Relaxed structures from a DFT study of these cases:
- Fe (Im-3m)
- pseudomorphic Fe on Pd(100)

They can include metastable forms and reference structures, such as a clean host or a free molecule. Learned potentials proposed many of the starting structures, and made any amorphous part.

Whole layers (FePd9, net moment 6.7 μB), relaxed in r2SCAN+rVV10 with the first 2 atoms held:
10
Lattice="2.7509 0 0 0 2.7509 0 0 0 37.6" pbc="T T F"
Pd 0 0 2
Pd 1.375 1.375 3.945
Pd 0 0 5.885
Pd 1.375 1.375 7.84
Pd 0 0 9.794
Pd 1.375 1.375 11.743
Pd 0 0 13.688
Pd 1.375 1.375 15.646
Pd 0 0 17.663
Fe 1.375 1.375 19.398

Whole layers (FePd9, net moment 4.1 μB), relaxed in PBEsol with the first 2 atoms held:
10
Lattice="2.7403 0 0 0 2.7403 0 0 0 37.4549" pbc="T T F"
Pd 0 0 1.992
Pd 1.37 1.37 3.93
Pd 0 0 5.862
Pd 1.37 1.37 7.798
Pd 0 0 9.733
Pd 1.37 1.37 11.67
Pd 0 0 13.609
Pd 1.37 1.37 15.555
Pd 0 0 17.56
Fe 1.37 1.37 19.252

Whole layers (FePd9, net moment 4.2 μB), relaxed in rev-vdW-DF2 with the first 2 atoms held:
10
Lattice="2.769 0 0 0 2.769 0 0 0 37.8474" pbc="T T F"
Pd 0 0 2.013
Pd 1.385 1.385 3.971
Pd 0 0 5.923
Pd 1.385 1.385 7.88
Pd 0 0 9.836
Pd 1.385 1.385 11.793
Pd 0 0 13.753
Pd 1.385 1.385 15.721
Pd 0 0 17.748
Fe 1.385 1.385 19.456

Whole layers (FePd9, net moment 5.7 μB), relaxed in RPBE with the first 2 atoms held:
10
Lattice="2.8144 0 0 0 2.8144 0 0 0 38.4671" pbc="T T F"
Pd 0 0 2.046
Pd 1.407 1.407 4.036
Pd 0 0 6.019
Pd 1.407 1.407 8.013
Pd 0 0 10.007
Pd 1.407 1.407 11.999
Pd 0 0 13.992
Pd 1.407 1.407 15.993
Pd 0 0 18.057
Fe 1.407 1.407 19.784

Whole layers (Fe2Pd9, net moment 9.7 μB), relaxed in r2SCAN+rVV10 with the first 2 atoms held:
11
Lattice="2.7509 0 0 0 2.7509 0 0 0 37.6" pbc="T T F"
Pd 0 0 2
Pd 1.375 1.375 3.945
Pd 0 0 5.885
Pd 1.375 1.375 7.84
Pd 2.75 2.75 9.794
Pd 1.375 1.375 11.743
Pd 2.749 2.749 13.687
Pd 1.374 1.374 15.646
Pd 2.751 2.751 17.654
Fe 1.377 1.377 19.384
Fe 0.086 0.086 20.923

Whole layers (Fe2Pd9, net moment 6.3 μB), relaxed in PBEsol with the first 2 atoms held:
11
Lattice="2.7403 0 0 0 2.7403 0 0 0 37.4549" pbc="T T F"
Pd 0 0 1.992
Pd 1.37 1.37 3.93
Pd 0 0 5.862
Pd 1.371 1.371 7.799
Pd 0.001 0.001 9.735
Pd 1.371 1.371 11.671
Pd 0 0 13.609
Pd 1.372 1.372 15.558
Pd 0.004 0.004 17.545
Fe 1.365 1.365 19.28
Fe 0.084 0.084 20.741

Whole layers (Fe2Pd9, net moment 6.4 μB), relaxed in rev-vdW-DF2 with the first 2 atoms held:
11
Lattice="2.769 0 0 0 2.769 0 0 0 37.8474" pbc="T T F"
Pd 0 0 2.013
Pd 1.385 1.385 3.971
Pd 0 0 5.924
Pd 1.385 1.385 7.881
Pd 0 0 9.837
Pd 1.384 1.384 11.793
Pd 2.769 2.769 13.752
Pd 1.385 1.385 15.723
Pd 0.003 0.003 17.733
Fe 1.378 1.378 19.481
Fe 0.087 0.087 20.956

Whole layers (Fe2Pd9, net moment 8.4 μB), relaxed in RPBE with the first 2 atoms held:
11
Lattice="2.8144 0 0 0 2.8144 0 0 0 38.4671" pbc="T T F"
Pd 0 0 2.046
Pd 1.407 1.407 4.036
Pd 0 0 6.019
Pd 1.407 1.407 8.013
Pd 0 0 10.007
Pd 1.408 1.408 11.997
Pd 0 0 13.988
Pd 1.408 1.408 15.993
Pd 0.003 0.003 18.041
Fe 1.404 1.404 19.805
Fe 0.086 0.086 21.307

Whole layers (Fe3Pd9, net moment 12.3 μB), relaxed in r2SCAN+rVV10 with the first 2 atoms held:
12
Lattice="2.7509 0 0 0 2.7509 0 0 0 37.6" pbc="T T F"
Pd 0 0 2
Pd 1.375 1.375 3.945
Pd 0 0 5.885
Pd 1.375 1.375 7.84
Pd 0 0 9.794
Pd 1.375 1.375 11.742
Pd 0 0 13.688
Pd 1.376 1.376 15.643
Pd 0 0 17.662
Fe 1.376 1.376 19.36
Fe 0.001 0.001 20.916
Fe 1.377 1.377 22.393

Whole layers (Fe3Pd9, net moment 8.6 μB), relaxed in PBEsol with the first 2 atoms held:
12
Lattice="2.7403 0 0 0 2.7403 0 0 0 37.4549" pbc="T T F"
Pd 0 0 1.992
Pd 1.37 1.37 3.93
Pd 0 0 5.862
Pd 1.37 1.37 7.798
Pd 0 0 9.734
Pd 1.37 1.37 11.67
Pd 0 0 13.608
Pd 1.37 1.37 15.554
Pd 0 0 17.553
Fe 1.37 1.37 19.253
Fe 0 0 20.737
Fe 1.37 1.37 22.147

Whole layers (Fe3Pd9, net moment 8.9 μB), relaxed in rev-vdW-DF2 with the first 2 atoms held:
12
Lattice="2.769 0 0 0 2.769 0 0 0 37.8474" pbc="T T F"
Pd 0 0 2.013
Pd 1.385 1.385 3.971
Pd 0 0 5.923
Pd 1.385 1.385 7.881
Pd 0 0 9.838
Pd 1.385 1.385 11.795
Pd 0 0 13.754
Pd 1.385 1.385 15.722
Pd 0 0 17.745
Fe 1.385 1.385 19.454
Fe 0 0 20.953
Fe 1.385 1.385 22.378

Whole layers (Fe3Pd9, net moment 11 μB), relaxed in RPBE with the first 2 atoms held:
12
Lattice="2.8144 0 0 0 2.8144 0 0 0 38.4671" pbc="T T F"
Pd 0 0 2.046
Pd 1.407 1.407 4.036
Pd 0 0 6.019
Pd 1.407 1.407 8.013
Pd 0 0 10.006
Pd 1.407 1.407 11.997
Pd 0 0 13.989
Pd 1.407 1.407 15.99
Pd 0 0 18.055
Fe 1.407 1.407 19.776
Fe 0 0 21.319
Fe 1.407 1.407 22.774

Whole layers (FePd9, net moment 6.7 μB), relaxed in r2SCAN+rVV10 with the first 2 atoms held:
10
Lattice="2.7509 0 0 0 2.7509 0 0 0 37.6" pbc="T T F"
Pd 0 0 2
Pd 1.375 1.375 3.945
Pd 0 0 5.888
Pd 1.375 1.375 7.843
Pd 0 0 9.794
Pd 1.375 1.375 11.74
Pd 0 0 13.7
Pd 1.375 1.375 15.708
Fe 0 0 17.477
Pd 1.375 1.375 19.205

Whole layers (FePd9, net moment 4.1 μB), relaxed in PBEsol with the first 2 atoms held:
10
Lattice="2.7403 0 0 0 2.7403 0 0 0 37.4549" pbc="T T F"
Pd 0 0 1.992
Pd 1.37 1.37 3.93
Pd 0 0 5.862
Pd 1.37 1.37 7.796
Pd 0 0 9.73
Pd 1.37 1.37 11.669
Pd 0 0 13.62
Pd 1.37 1.37 15.613
Fe 0 0 17.363
Pd 1.37 1.37 19.068

Whole layers (FePd9, net moment 4.3 μB), relaxed in rev-vdW-DF2 with the first 2 atoms held:
10
Lattice="2.769 0 0 0 2.769 0 0 0 37.8474" pbc="T T F"
Pd 0 0 2.013
Pd 1.385 1.385 3.971
Pd 0 0 5.923
Pd 1.385 1.385 7.878
Pd 0 0 9.832
Pd 1.385 1.385 11.791
Pd 0 0 13.764
Pd 1.385 1.385 15.78
Fe 0 0 17.541
Pd 1.385 1.385 19.263

Whole layers (FePd9, net moment 5.7 μB), relaxed in RPBE with the first 2 atoms held:
10
Lattice="2.8144 0 0 0 2.8144 0 0 0 38.4671" pbc="T T F"
Pd 0 0 2.046
Pd 1.407 1.407 4.036
Pd 0 0 6.02
Pd 1.407 1.407 8.012
Pd 0 0 10.003
Pd 1.407 1.407 11.995
Pd 0 0 14.001
Pd 1.407 1.407 16.054
Fe 0 0 17.843
Pd 1.407 1.407 19.59
